Relaxed structures from a DFT study of the etch step (*O)3SiF + COF2(g) → (*O)2SiF2 + *OCOF (COF2 breaking the Si-O back bond) on amorphous SiO2 with 4.1 OH per nm²

They can include metastable forms, forms that only their symmetry keeps from distorting, and reference structures, such as a clean host or a free molecule. Many lattices were held, and may come from another functional. Learned potentials proposed many of the starting structures, and made any amorphous part.

A slab (1 C, 3 F, 11 H, 60 O and 29 Si atoms), relaxed in r2SCAN+rVV10 with the first 34 atoms held:
104
Lattice="12.0481 0 0 -0.1842 12.0409 0 0 0 25" pbc="T T F"
H 6.495 8.504 6
H 1.397 2.37 6.221
H 5.891 4.253 6.189
H 11.44 11.547 6.235
O 0.269 11.591 6.618
O 0.771 2.226 6.933
O 8.161 3.645 7.092
H 10.633 4.226 7.212
Si 6.606 3.958 7.436
Si 6.571 8.685 7.449
Si 0.771 0.764 7.654
O 7.192 10.182 7.744
H 2.94 4.14 7.884
Si 9.444 3.98 8.027
O 5.941 2.668 8.148
O 7.549 7.546 8.092
O 5.076 8.57 8.086
O 2.237 0.405 8.21
O 6.488 5.182 8.481
O 9.145 0.083 8.704
O 11.695 0.874 8.784
O 9.067 5.368 8.81
O 3.884 10.753 8.875
O 9.703 2.679 8.951
Si 7.654 6.183 8.968
Si 7.948 10.878 9.001
Si 3.326 0.06 9.347
Si 10.2 1.178 9.301
Si 4.285 9.267 9.312
O 8.806 9.659 9.647
O 2.968 8.441 9.835
O 6.863 11.426 10.101
O 5.329 9.28 10.562
O 2.308 11.819 10.685
Si 3.021 4.294 9.328
O 3.007 5.891 9.456
O 4.473 1.165 9.659
Si 5.365 2.517 9.673
O 4.398 3.761 9.984
O 1.818 3.575 10.148
O 7.302 6.415 10.531
Si 2.846 7.018 10.571
O 6.546 2.624 10.807
O 10.339 1.091 10.903
Si 9.191 9.455 11.214
O 1.407 6.775 11.279
O 11.711 3.309 11.518
O 10.681 9.953 11.503
O 4.132 7.029 11.573
Si 1.281 3.305 11.654
O 8.983 7.945 11.711
Si 7.101 11.478 11.704
O 9.044 3.179 11.762
Si 10.46 2.371 11.899
Si 4.953 8.402 11.913
Si 7.622 2.432 12.002
Si 7.638 7.069 11.964
Si 1.987 0.264 12.139
O 7.941 0.852 12.092
O 8.18 10.357 12.104
O 1.851 1.888 12.214
O 0.318 11.74 12.35
O 6.398 7.991 12.498
O 1.71 4.554 12.637
Si 1.179 6.106 12.749
O 5.85 11.29 12.71
Si 11.427 10.531 12.813
O 4.399 2.53 12.917
O 3.964 9.256 12.857
F 4.898 4.684 13.11
O 7.921 6.015 13.147
O 11.719 6.126 13.34
O 2.733 11.608 13.275
O 10.736 1.828 13.386
O 0.229 9.282 13.375
O 7.202 2.78 13.551
C 4.593 3.493 13.565
O 1.979 7.15 13.718
O 10.36 11.204 13.866
Si 3.347 10.268 13.964
Si 1.169 8.416 14.385
H 7.984 10.299 14.41
Si 5.947 11.235 14.357
Si 10.393 0.679 14.466
Si 8.254 6.394 14.711
O 9.705 7.13 14.726
Si 7.46 1.791 14.828
O 7.121 10.217 14.838
O 6.3 0.695 14.917
O 8.862 1.006 14.914
F 4.542 3.557 14.878
Si 11.203 6.539 14.856
O 2.279 9.472 14.894
O 4.555 10.696 14.938
H 7.008 8.236 15.173
O 7.111 7.297 15.387
O 0.151 7.71 15.429
O 8.477 5.035 15.568
O 11.407 0.739 15.717
O 11.252 5.252 15.831
H 7.748 4.484 15.87
H 10.368 4.901 16.023
F 7.306 2.71 16.109
H 11.565 1.58 16.153

A slab (1 C, 3 F, 11 H, 60 O and 29 Si atoms), relaxed in r2SCAN+rVV10 with the first 34 atoms held:
104
Lattice="12.0481 0 0 -0.1842 12.0409 0 0 0 25" pbc="T T F"
H 6.495 8.504 6
H 1.397 2.37 6.221
H 5.891 4.253 6.189
H 11.44 11.547 6.235
O 0.269 11.591 6.618
O 0.771 2.226 6.933
O 8.161 3.645 7.092
H 10.633 4.226 7.212
Si 6.606 3.958 7.436
Si 6.571 8.685 7.449
Si 0.771 0.764 7.654
O 7.192 10.182 7.744
H 2.94 4.14 7.884
Si 9.444 3.98 8.027
O 5.941 2.668 8.148
O 7.549 7.546 8.092
O 5.076 8.57 8.086
O 2.237 0.405 8.21
O 6.488 5.182 8.481
O 9.145 0.083 8.704
O 11.695 0.874 8.784
O 9.067 5.368 8.81
O 3.884 10.753 8.875
O 9.703 2.679 8.951
Si 7.654 6.183 8.968
Si 7.948 10.878 9.001
Si 3.326 0.06 9.347
Si 10.2 1.178 9.301
Si 4.285 9.267 9.312
O 8.806 9.659 9.647
O 2.968 8.441 9.835
O 6.863 11.426 10.101
O 5.329 9.28 10.562
O 2.308 11.819 10.685
Si 2.942 4.273 9.351
O 2.966 5.87 9.491
Si 5.334 2.522 9.639
O 4.486 1.148 9.652
O 4.316 3.711 10.004
O 1.715 3.576 10.182
O 7.339 6.455 10.526
O 6.611 2.7 10.629
Si 2.86 7.022 10.591
O 10.251 1.048 10.908
Si 9.274 9.511 11.197
O 1.449 6.796 11.35
O 10.819 9.879 11.408
O 4.168 7.032 11.566
Si 1.277 3.256 11.726
Si 7.148 11.523 11.706
O 11.707 3.091 11.775
O 8.994 8.032 11.753
Si 7.544 2.528 11.92
O 9.036 3.15 11.9
Si 4.988 8.404 11.918
Si 10.381 2.21 12.038
Si 7.683 7.103 11.958
O 8.387 10.555 12.068
Si 2.051 0.268 12.157
O 7.739 0.963 12.168
O 1.994 1.893 12.249
O 0.357 11.772 12.316
O 6.433 7.998 12.503
O 1.682 4.532 12.664
Si 11.634 10.411 12.698
O 5.977 11.126 12.747
Si 1.213 6.091 12.799
O 4.023 9.238 12.902
O 4.882 2.054 13.031
O 7.995 5.998 13.077
O 0.588 9.223 13.119
O 6.814 3.208 13.262
O 2.783 11.588 13.281
O 11.738 6.174 13.351
O 10.407 1.516 13.491
C 5.606 2.801 13.612
O 2.056 7.055 13.818
O 10.627 10.883 13.894
Si 3.433 10.284 13.994
Si 1.303 8.415 14.346
Si 6.13 11.034 14.374
H 8.008 9.82 14.454
Si 10.723 0.329 14.552
Si 8.327 6.212 14.666
F 5.284 3.367 14.77
O 9.696 7.093 14.76
O 7.12 9.822 14.835
Si 11.241 6.627 14.863
O 2.383 9.465 14.931
O 4.654 10.76 14.945
O 6.888 0.391 14.973
O 0.082 0.581 15.303
O 8.702 4.788 15.342
O 0.127 7.89 15.33
H 6.928 7.863 15.278
H 8.059 4.081 15.448
O 7.114 6.927 15.441
O 9.484 0.3 15.599
H 0.277 1.436 15.693
O 11.423 5.41 15.911
H 10.613 4.893 16.03
Si 8.023 0.744 16.056
F 7.965 2.31 16.258
F 7.697 0.092 17.441

A slab (1 C, 3 F, 11 H, 60 O and 29 Si atoms), relaxed in r2SCAN+rVV10 with the first 34 atoms held:
104
Lattice="12.0481 0 0 -0.1842 12.0409 0 0 0 25" pbc="T T F"
H 6.495 8.504 6
H 1.397 2.37 6.221
H 5.891 4.253 6.189
H 11.44 11.547 6.235
O 0.269 11.591 6.618
O 0.771 2.226 6.933
O 8.161 3.645 7.092
H 10.633 4.226 7.212
Si 6.606 3.958 7.436
Si 6.571 8.685 7.449
Si 0.771 0.764 7.654
O 7.192 10.182 7.744
H 2.94 4.14 7.884
Si 9.444 3.98 8.027
O 5.941 2.668 8.148
O 7.549 7.546 8.092
O 5.076 8.57 8.086
O 2.237 0.405 8.21
O 6.488 5.182 8.481
O 9.145 0.083 8.704
O 11.695 0.874 8.784
O 9.067 5.368 8.81
O 3.884 10.753 8.875
O 9.703 2.679 8.951
Si 7.654 6.183 8.968
Si 7.948 10.878 9.001
Si 3.326 0.06 9.347
Si 10.2 1.178 9.301
Si 4.285 9.267 9.312
O 8.806 9.659 9.647
O 2.968 8.441 9.835
O 6.863 11.426 10.101
O 5.329 9.28 10.562
O 2.308 11.819 10.685
Si 3.013 4.296 9.328
O 3.007 5.892 9.456
O 4.472 1.164 9.661
Si 5.362 2.516 9.666
O 4.387 3.752 9.986
O 1.811 3.586 10.154
O 7.301 6.417 10.531
Si 2.839 7.02 10.57
O 6.526 2.622 10.811
O 10.332 1.087 10.904
Si 9.204 9.464 11.213
O 1.396 6.781 11.272
O 11.732 3.27 11.543
O 10.694 9.974 11.497
O 4.123 7.029 11.577
Si 1.301 3.307 11.67
O 8.994 7.947 11.702
Si 7.103 11.46 11.717
O 9.043 3.167 11.774
Si 10.46 2.352 11.918
Si 4.948 8.404 11.908
Si 7.611 2.429 11.998
Si 7.646 7.082 11.956
Si 2.004 0.277 12.142
O 7.92 0.85 12.097
O 8.19 10.351 12.091
O 1.953 1.914 12.223
O 0.328 11.78 12.352
O 6.388 7.98 12.498
O 1.705 4.572 12.641
F 4.954 4.525 12.745
Si 1.167 6.12 12.744
O 5.866 11.248 12.739
Si 11.426 10.568 12.811
O 3.955 9.249 12.854
O 7.929 6.02 13.14
O 11.709 6.141 13.343
O 2.756 11.62 13.271
O 10.73 1.823 13.405
O 0.238 9.315 13.365
O 7.135 2.796 13.523
O 1.97 7.167 13.709
O 10.369 11.231 13.863
C 4.927 4.44 14.048
Si 3.357 10.274 13.962
F 4.323 3.327 14.383
Si 1.166 8.442 14.374
Si 5.973 11.222 14.396
Si 10.348 0.681 14.489
Si 8.275 6.414 14.691
O 9.711 7.149 14.747
Si 7.407 1.816 14.811
O 5.36 5.237 14.804
O 6.258 0.714 14.896
O 8.83 1.085 14.919
Si 11.211 6.559 14.865
O 2.283 9.483 14.89
O 4.56 10.678 14.942
H 7.242 9.423 14.99
O 7.223 10.395 14.953
H 6.287 7.216 15.217
O 7.207 7.503 15.272
O 0.154 7.735 15.424
O 8.454 5.082 15.595
O 11.333 0.735 15.765
H 7.725 4.488 15.81
O 11.266 5.276 15.844
H 10.388 4.919 16.047
F 7.217 2.768 16.069
H 11.385 1.544 16.28

A slab (1 C, 3 F, 11 H, 60 O and 29 Si atoms), relaxed in r2SCAN+rVV10 with the first 34 atoms held:
104
Lattice="12.0481 0 0 -0.1842 12.0409 0 0 0 25" pbc="T T F"
H 6.495 8.504 6
H 1.397 2.37 6.221
H 5.891 4.253 6.189
H 11.44 11.547 6.235
O 0.269 11.591 6.618
O 0.771 2.226 6.933
O 8.161 3.645 7.092
H 10.633 4.226 7.212
Si 6.606 3.958 7.436
Si 6.571 8.685 7.449
Si 0.771 0.764 7.654
O 7.192 10.182 7.744
H 2.94 4.14 7.884
Si 9.444 3.98 8.027
O 5.941 2.668 8.148
O 7.549 7.546 8.092
O 5.076 8.57 8.086
O 2.237 0.405 8.21
O 6.488 5.182 8.481
O 9.145 0.083 8.704
O 11.695 0.874 8.784
O 9.067 5.368 8.81
O 3.884 10.753 8.875
O 9.703 2.679 8.951
Si 7.654 6.183 8.968
Si 7.948 10.878 9.001
Si 3.326 0.06 9.347
Si 10.2 1.178 9.301
Si 4.285 9.267 9.312
O 8.806 9.659 9.647
O 2.968 8.441 9.835
O 6.863 11.426 10.101
O 5.329 9.28 10.562
O 2.308 11.819 10.685
Si 3.018 4.295 9.329
O 3.01 5.89 9.457
O 4.474 1.163 9.662
Si 5.365 2.515 9.669
O 4.392 3.752 9.987
O 1.818 3.576 10.153
O 7.309 6.416 10.532
Si 2.844 7.019 10.571
O 6.525 2.613 10.824
O 10.34 1.089 10.903
Si 9.198 9.461 11.214
O 1.402 6.777 11.272
O 11.738 3.272 11.542
O 10.684 9.978 11.5
O 4.129 7.03 11.574
Si 1.308 3.304 11.67
O 8.992 7.949 11.708
Si 7.105 11.477 11.703
O 9.047 3.174 11.77
Si 10.463 2.36 11.911
Si 4.955 8.401 11.912
Si 7.622 2.427 12.003
Si 7.644 7.074 11.965
Si 2.007 0.271 12.146
O 7.953 0.85 12.078
O 8.182 10.356 12.105
O 1.948 1.905 12.224
O 0.328 11.773 12.366
O 6.403 8 12.489
O 1.713 4.566 12.638
Si 1.172 6.112 12.744
O 5.852 11.302 12.711
F 5.084 4.647 12.772
Si 11.434 10.552 12.812
O 3.964 9.255 12.852
O 7.916 6.03 13.156
O 11.712 6.129 13.333
O 2.756 11.61 13.276
O 10.726 1.823 13.4
O 0.239 9.301 13.365
O 7.167 2.762 13.54
O 1.973 7.159 13.709
O 10.363 11.208 13.869
F 4.242 3.14 14.011
C 4.956 4.248 14.017
Si 3.355 10.26 13.968
Si 1.165 8.423 14.38
H 8.003 10.337 14.389
Si 5.95 11.241 14.36
Si 10.372 0.676 14.479
Si 8.227 6.44 14.721
O 9.696 7.145 14.719
Si 7.437 1.794 14.834
Si 11.187 6.545 14.848
O 7.148 10.25 14.833
O 6.269 0.703 14.922
O 8.832 0.991 14.896
O 2.278 9.474 14.893
O 4.568 10.676 14.94
O 5.388 4.785 14.969
H 7.07 8.351 15.164
O 7.119 7.403 15.363
O 0.141 7.715 15.416
O 8.411 5.093 15.605
O 11.363 0.739 15.748
O 11.221 5.254 15.818
H 7.634 4.602 15.896
H 10.333 4.933 16.041
F 7.311 2.706 16.115
H 11.49 1.574 16.206

A slab (1 C, 3 F, 11 H, 60 O and 29 Si atoms), relaxed in r2SCAN+rVV10 with the first 34 atoms held:
104
Lattice="12.0481 0 0 -0.1842 12.0409 0 0 0 25" pbc="T T F"
H 6.495 8.504 6
H 1.397 2.37 6.221
H 5.891 4.253 6.189
H 11.44 11.547 6.235
O 0.269 11.591 6.618
O 0.771 2.226 6.933
O 8.161 3.645 7.092
H 10.633 4.226 7.212
Si 6.606 3.958 7.436
Si 6.571 8.685 7.449
Si 0.771 0.764 7.654
O 7.192 10.182 7.744
H 2.94 4.14 7.884
Si 9.444 3.98 8.027
O 5.941 2.668 8.148
O 7.549 7.546 8.092
O 5.076 8.57 8.086
O 2.237 0.405 8.21
O 6.488 5.182 8.481
O 9.145 0.083 8.704
O 11.695 0.874 8.784
O 9.067 5.368 8.81
O 3.884 10.753 8.875
O 9.703 2.679 8.951
Si 7.654 6.183 8.968
Si 7.948 10.878 9.001
Si 3.326 0.06 9.347
Si 10.2 1.178 9.301
Si 4.285 9.267 9.312
O 8.806 9.659 9.647
O 2.968 8.441 9.835
O 6.863 11.426 10.101
O 5.329 9.28 10.562
O 2.308 11.819 10.685
Si 3.02 4.297 9.326
O 3.044 5.894 9.447
O 4.473 1.159 9.657
Si 5.362 2.511 9.662
O 4.38 3.738 9.996
O 1.799 3.61 10.146
O 7.306 6.459 10.517
Si 2.862 7.017 10.562
O 6.538 2.611 10.782
O 10.345 1.104 10.904
O 1.406 6.77 11.239
Si 9.179 9.476 11.222
O 10.653 10.029 11.505
O 11.727 3.29 11.552
O 4.131 7.03 11.584
Si 1.295 3.316 11.659
O 9.002 7.965 11.741
Si 7.088 11.499 11.708
O 9.032 3.18 11.767
Si 10.447 2.373 11.92
Si 4.976 8.394 11.921
Si 7.599 2.442 11.994
Si 7.671 7.058 11.965
Si 2 0.286 12.137
O 7.954 0.865 12.072
O 8.14 10.348 12.11
O 1.956 1.925 12.209
O 0.312 11.82 12.36
O 6.408 7.94 12.527
O 1.713 4.579 12.639
Si 1.166 6.13 12.712
O 5.832 11.343 12.712
Si 11.393 10.624 12.814
O 3.998 9.253 12.875
O 7.996 5.904 13.026
O 11.703 6.134 13.302
O 2.743 11.613 13.26
O 10.729 1.843 13.409
O 0.198 9.367 13.369
O 7.045 2.806 13.474
O 1.931 7.201 13.681
O 10.32 11.279 13.864
Si 3.365 10.28 13.962
H 7.91 10.267 14.287
Si 1.131 8.474 14.351
Si 5.936 11.321 14.37
Si 10.275 0.737 14.495
F 4.122 5.065 14.47
Si 8.482 5.72 14.567
F 3.623 3.008 14.658
O 9.087 4.223 14.743
Si 7.344 1.928 14.822
O 6.204 0.792 14.909
O 8.751 1.123 14.885
Si 11.271 6.482 14.859
O 9.692 6.787 14.873
O 2.271 9.49 14.873
O 7.143 10.369 14.862
O 4.55 10.734 14.944
C 3.26 4.223 14.978
H 9.899 4.19 15.273
O 0.097 7.762 15.385
O 2.319 4.512 15.63
O 7.249 5.955 15.582
H 6.812 6.811 15.577
O 11.217 0.784 15.807
O 11.515 5.18 15.807
H 0.377 4.877 15.932
F 7.153 2.829 16.091
H 10.982 1.376 16.524

A slab (1 C, 3 F, 11 H, 60 O and 29 Si atoms), relaxed in r2SCAN+rVV10 with the first 34 atoms held:
104
Lattice="12.0481 0 0 -0.1842 12.0409 0 0 0 25" pbc="T T F"
H 6.495 8.504 6
H 1.397 2.37 6.221
H 5.891 4.253 6.189
H 11.44 11.547 6.235
O 0.269 11.591 6.618
O 0.771 2.226 6.933
O 8.161 3.645 7.092
H 10.633 4.226 7.212
Si 6.606 3.958 7.436
Si 6.571 8.685 7.449
Si 0.771 0.764 7.654
O 7.192 10.182 7.744
H 2.94 4.14 7.884
Si 9.444 3.98 8.027
O 5.941 2.668 8.148
O 7.549 7.546 8.092
O 5.076 8.57 8.086
O 2.237 0.405 8.21
O 6.488 5.182 8.481
O 9.145 0.083 8.704
O 11.695 0.874 8.784
O 9.067 5.368 8.81
O 3.884 10.753 8.875
O 9.703 2.679 8.951
Si 7.654 6.183 8.968
Si 7.948 10.878 9.001
Si 3.326 0.06 9.347
Si 10.2 1.178 9.301
Si 4.285 9.267 9.312
O 8.806 9.659 9.647
O 2.968 8.441 9.835
O 6.863 11.426 10.101
O 5.329 9.28 10.562
O 2.308 11.819 10.685
Si 3.02 4.295 9.328
O 3.009 5.891 9.456
O 4.474 1.164 9.659
Si 5.365 2.517 9.673
O 4.396 3.759 9.986
O 1.817 3.578 10.147
O 7.302 6.415 10.532
Si 2.847 7.018 10.571
O 6.541 2.624 10.813
O 10.339 1.091 10.903
Si 9.191 9.455 11.214
O 1.407 6.774 11.278
O 11.711 3.31 11.517
O 10.681 9.952 11.501
O 4.131 7.031 11.574
Si 1.281 3.306 11.654
O 8.983 7.945 11.712
Si 7.101 11.479 11.704
O 9.044 3.18 11.759
Si 10.46 2.371 11.898
Si 4.953 8.403 11.913
Si 7.623 2.432 12.002
Si 7.638 7.069 11.964
Si 1.986 0.266 12.139
O 7.943 0.852 12.09
O 8.18 10.357 12.104
O 1.853 1.89 12.211
O 0.317 11.742 12.348
O 6.398 7.991 12.498
O 1.708 4.555 12.637
Si 1.178 6.107 12.748
O 5.851 11.294 12.711
Si 11.428 10.531 12.811
O 3.966 9.258 12.858
O 4.392 2.498 12.985
F 4.891 4.659 13.038
O 7.92 6.016 13.149
O 11.717 6.129 13.337
O 2.731 11.608 13.274
O 10.736 1.829 13.385
O 0.232 9.283 13.372
O 7.208 2.779 13.552
C 4.614 3.493 13.572
O 1.978 7.15 13.717
O 10.361 11.203 13.864
Si 3.347 10.27 13.964
Si 1.17 8.417 14.384
H 7.982 10.295 14.407
Si 5.947 11.237 14.357
Si 10.397 0.678 14.464
Si 8.253 6.396 14.712
O 9.703 7.132 14.727
Si 7.466 1.79 14.83
O 7.119 10.216 14.837
O 6.305 0.696 14.92
O 8.867 1.004 14.915
F 4.629 3.629 14.88
Si 11.202 6.541 14.854
O 2.28 9.472 14.894
O 4.554 10.701 14.939
H 7.006 8.238 15.174
O 7.11 7.299 15.388
O 0.149 7.713 15.427
O 8.476 5.037 15.569
O 11.414 0.737 15.713
O 11.252 5.254 15.828
H 7.747 4.486 15.872
H 10.369 4.902 16.022
H 11.573 1.578 16.149
F 7.315 2.709 16.113

A slab (1 F, 11 H, 59 O and 29 Si atoms), relaxed in r2SCAN+rVV10 with the first 34 atoms held:
100
Lattice="12.0481 0 0 -0.1842 12.0409 0 0 0 25" pbc="T T F"
H 6.495 8.504 6
H 1.397 2.37 6.221
H 5.891 4.253 6.189
H 11.44 11.547 6.235
O 0.269 11.591 6.618
O 0.771 2.226 6.933
O 8.161 3.645 7.092
H 10.633 4.226 7.212
Si 6.606 3.958 7.436
Si 6.571 8.685 7.449
Si 0.771 0.764 7.654
O 7.192 10.182 7.744
H 2.94 4.14 7.884
Si 9.444 3.98 8.027
O 5.941 2.668 8.148
O 7.549 7.546 8.092
O 5.076 8.57 8.086
O 2.237 0.405 8.21
O 6.488 5.182 8.481
O 9.145 0.083 8.704
O 11.695 0.874 8.784
O 9.067 5.368 8.81
O 3.884 10.753 8.875
O 9.703 2.679 8.951
Si 7.654 6.183 8.968
Si 7.948 10.878 9.001
Si 3.326 0.06 9.347
Si 10.2 1.178 9.301
Si 4.285 9.267 9.312
O 8.806 9.659 9.647
O 2.968 8.441 9.835
O 6.863 11.426 10.101
O 5.329 9.28 10.562
O 2.308 11.819 10.685
Si 3.011 4.295 9.329
O 3 5.892 9.457
O 4.471 1.165 9.66
Si 5.36 2.518 9.665
O 4.385 3.754 9.988
O 1.808 3.584 10.15
O 7.299 6.423 10.531
Si 2.835 7.019 10.571
O 6.529 2.626 10.802
O 10.333 1.084 10.904
Si 9.203 9.472 11.215
O 1.394 6.789 11.277
O 11.73 3.268 11.536
O 10.691 9.983 11.504
O 4.124 7.025 11.575
Si 1.299 3.311 11.668
O 8.992 7.954 11.706
Si 7.104 11.471 11.716
O 9.045 3.174 11.756
Si 10.457 2.355 11.912
Si 4.943 8.403 11.904
Si 7.612 2.441 11.991
Si 7.649 7.084 11.953
Si 2.005 0.282 12.141
O 7.922 0.86 12.091
O 8.184 10.354 12.092
O 1.953 1.917 12.219
O 0.33 11.785 12.36
O 6.381 7.971 12.51
O 1.693 4.577 12.635
O 5.868 11.261 12.74
Si 1.169 6.125 12.751
Si 11.421 10.579 12.82
O 3.963 9.248 12.86
O 7.933 6.025 13.142
O 2.764 11.624 13.266
O 10.719 1.833 13.403
O 11.712 6.149 13.36
O 0.228 9.327 13.379
O 7.146 2.819 13.509
O 1.969 7.182 13.709
O 10.362 11.246 13.867
Si 3.363 10.282 13.962
Si 1.167 8.454 14.378
Si 5.974 11.256 14.397
Si 10.331 0.696 14.491
Si 8.287 6.43 14.687
Si 7.395 1.847 14.798
O 9.72 7.164 14.763
H 6.326 7.463 14.781
O 6.239 0.751 14.888
O 8.813 1.102 14.915
Si 11.222 6.571 14.881
O 2.287 9.495 14.89
O 4.57 10.684 14.941
H 7.294 9.493 15.014
O 7.241 10.459 14.963
O 7.178 7.504 15.229
O 0.164 7.748 15.437
O 8.455 5.119 15.617
O 11.31 0.755 15.772
H 7.755 4.479 15.793
O 11.271 5.294 15.868
F 7.221 2.803 16.058
H 10.392 4.943 16.075
H 11.344 1.56 16.294

A slab (1 C, 3 F, 11 H, 60 O and 29 Si atoms), relaxed in r2SCAN+rVV10 with the first 34 atoms held:
104
Lattice="12.0481 0 0 -0.1842 12.0409 0 0 0 25" pbc="T T F"
H 6.495 8.504 6
H 1.397 2.37 6.221
H 5.891 4.253 6.189
H 11.44 11.547 6.235
O 0.269 11.591 6.618
O 0.771 2.226 6.933
O 8.161 3.645 7.092
H 10.633 4.226 7.212
Si 6.606 3.958 7.436
Si 6.571 8.685 7.449
Si 0.771 0.764 7.654
O 7.192 10.182 7.744
H 2.94 4.14 7.884
Si 9.444 3.98 8.027
O 5.941 2.668 8.148
O 7.549 7.546 8.092
O 5.076 8.57 8.086
O 2.237 0.405 8.21
O 6.488 5.182 8.481
O 9.145 0.083 8.704
O 11.695 0.874 8.784
O 9.067 5.368 8.81
O 3.884 10.753 8.875
O 9.703 2.679 8.951
Si 7.654 6.183 8.968
Si 7.948 10.878 9.001
Si 3.326 0.06 9.347
Si 10.2 1.178 9.301
Si 4.285 9.267 9.312
O 8.806 9.659 9.647
O 2.968 8.441 9.835
O 6.863 11.426 10.101
O 5.329 9.28 10.562
O 2.308 11.819 10.685
Si 2.948 4.273 9.351
O 2.981 5.87 9.496
Si 5.34 2.518 9.641
O 4.483 1.147 9.66
O 4.317 3.703 10.004
O 1.715 3.579 10.178
O 7.336 6.438 10.534
Si 2.869 7.023 10.595
O 6.59 2.657 10.664
O 10.268 1.06 10.907
Si 9.259 9.493 11.2
O 1.455 6.792 11.347
O 10.802 9.879 11.422
O 4.171 7.042 11.576
Si 1.276 3.263 11.722
O 9.008 8 11.726
Si 7.152 11.512 11.708
O 11.707 3.103 11.782
O 9.018 3.158 11.906
Si 4.992 8.415 11.923
Si 10.367 2.232 12.028
Si 7.526 2.51 11.968
Si 7.68 7.102 11.964
Si 2.039 0.27 12.148
O 7.81 0.939 12.147
O 8.351 10.508 12.071
O 2.001 1.895 12.24
O 0.35 11.766 12.316
O 6.445 8.029 12.496
O 1.7 4.53 12.66
Si 11.636 10.395 12.698
O 5.935 11.216 12.74
Si 1.231 6.088 12.799
O 4.031 9.257 12.903
O 7.969 6.042 13.136
O 0.587 9.209 13.123
O 6.723 3.046 13.272
O 2.781 11.606 13.271
O 11.762 6.162 13.36
O 10.409 1.525 13.483
O 2.081 7.055 13.809
O 10.666 10.894 13.918
Si 3.43 10.298 13.989
F 4.419 2.429 14.302
Si 1.318 8.404 14.347
Si 6.037 11.346 14.379
Si 10.812 0.357 14.51
Si 5.973 2.367 14.516
Si 8.298 6.389 14.708
O 9.739 7.139 14.743
O 6.452 0.863 14.788
Si 11.256 6.614 14.867
O 2.385 9.473 14.925
O 4.621 10.828 14.94
O 7.198 10.411 14.998
H 7.129 8.257 15.205
H 8.039 10.821 15.245
O 0.133 0.655 15.3
O 0.165 7.861 15.343
O 7.158 7.306 15.381
O 8.504 5.007 15.527
O 9.518 0.229 15.598
H 0.255 1.529 15.683
F 6.304 3.219 15.805
H 7.751 4.482 15.816
O 11.402 5.388 15.905
H 10.597 4.879 16.075
C 9.267 1.239 16.415
O 9.835 2.284 16.481
F 8.245 0.921 17.2

A slab (1 C, 3 F, 11 H, 60 O and 29 Si atoms), relaxed in r2SCAN+rVV10 with the first 34 atoms held:
104
Lattice="12.0481 0 0 -0.1842 12.0409 0 0 0 25" pbc="T T F"
H 6.495 8.504 6
H 1.397 2.37 6.221
H 5.891 4.253 6.189
H 11.44 11.547 6.235
O 0.269 11.591 6.618
O 0.771 2.226 6.933
O 8.161 3.645 7.092
H 10.633 4.226 7.212
Si 6.606 3.958 7.436
Si 6.571 8.685 7.449
Si 0.771 0.764 7.654
O 7.192 10.182 7.744
H 2.94 4.14 7.884
Si 9.444 3.98 8.027
O 5.941 2.668 8.148
O 7.549 7.546 8.092
O 5.076 8.57 8.086
O 2.237 0.405 8.21
O 6.488 5.182 8.481
O 9.145 0.083 8.704
O 11.695 0.874 8.784
O 9.067 5.368 8.81
O 3.884 10.753 8.875
O 9.703 2.679 8.951
Si 7.654 6.183 8.968
Si 7.948 10.878 9.001
Si 3.326 0.06 9.347
Si 10.2 1.178 9.301
Si 4.285 9.267 9.312
O 8.806 9.659 9.647
O 2.968 8.441 9.835
O 6.863 11.426 10.101
O 5.329 9.28 10.562
O 2.308 11.819 10.685
Si 2.943 4.275 9.353
O 2.983 5.872 9.5
Si 5.34 2.519 9.643
O 4.485 1.146 9.661
O 4.312 3.701 10.004
O 1.707 3.592 10.184
O 7.336 6.44 10.534
Si 2.868 7.025 10.598
O 6.588 2.663 10.67
O 10.269 1.058 10.907
Si 9.265 9.491 11.197
O 1.456 6.798 11.355
O 10.811 9.878 11.403
O 4.17 7.047 11.582
Si 1.272 3.271 11.729
O 9.012 8 11.725
Si 7.158 11.508 11.705
O 11.706 3.095 11.794
O 9.022 3.151 11.915
Si 4.996 8.416 11.924
Si 10.369 2.22 12.037
Si 7.528 2.506 11.972
Si 7.683 7.102 11.964
Si 2.04 0.284 12.142
O 7.813 0.935 12.138
O 8.362 10.509 12.071
O 2.012 1.906 12.232
O 0.349 11.781 12.308
O 6.449 8.032 12.496
O 1.692 4.539 12.668
Si 11.652 10.397 12.673
O 5.948 11.209 12.744
Si 1.229 6.097 12.808
O 4.037 9.265 12.906
O 7.97 6.041 13.134
O 0.629 9.226 13.079
O 6.731 3.023 13.285
O 2.78 11.621 13.271
O 11.76 6.188 13.369
O 10.408 1.494 13.483
O 2.084 7.067 13.816
O 10.684 10.864 13.907
Si 3.44 10.316 13.98
F 4.462 2.315 14.333
Si 1.328 8.427 14.326
Si 6.062 11.319 14.383
Si 10.799 0.33 14.509
Si 6.019 2.321 14.539
Si 8.304 6.394 14.706
O 9.728 7.182 14.725
O 6.541 0.824 14.807
Si 11.248 6.667 14.867
O 2.382 9.505 14.92
O 4.626 10.848 14.938
O 7.186 10.334 14.992
H 7.101 8.239 15.199
H 8.062 10.689 15.195
O 0.086 0.79 15.284
O 0.153 7.929 15.318
O 7.148 7.29 15.382
O 8.564 5.028 15.526
O 9.532 0.113 15.602
F 6.326 3.19 15.819
H 7.87 4.409 15.772
H 0.515 0.194 15.903
O 11.405 5.481 15.945
H 10.618 4.933 16.075
C 9.04 1.093 16.35
O 9.257 2.258 16.28
F 8.215 0.561 17.249
